Relaxed surfaces of Ga3P2Se (P-3m1)

Miller indices refer to the conventional cell with roughly a = 3.8 Å, c = 20.6 Å. A slab's termination, or an adsorbate's site, needn't be the most stable one. Unless it was free, the lattice is the bulk crystal's, which may come from another functional.

A (0001) slab (6 Ga, 4 P and 2 Se atoms), relaxed in r2SCAN+rVV10:
12
Lattice="3.8222 0 0 -1.9111 3.3101 0 0 0 31.232" pbc="T T F"
Se 1.911 1.103 6.97
Ga 0 2.207 8.084
P 0 2.207 10.382
Ga 1.911 1.103 11.227
P 1.911 1.103 13.531
Ga 0 0 14.392
Ga 0 0 16.84
P 0 2.207 17.701
Ga 0 2.207 20.005
P 1.911 1.103 20.85
Ga 1.911 1.103 23.148
Se 0 2.207 24.262
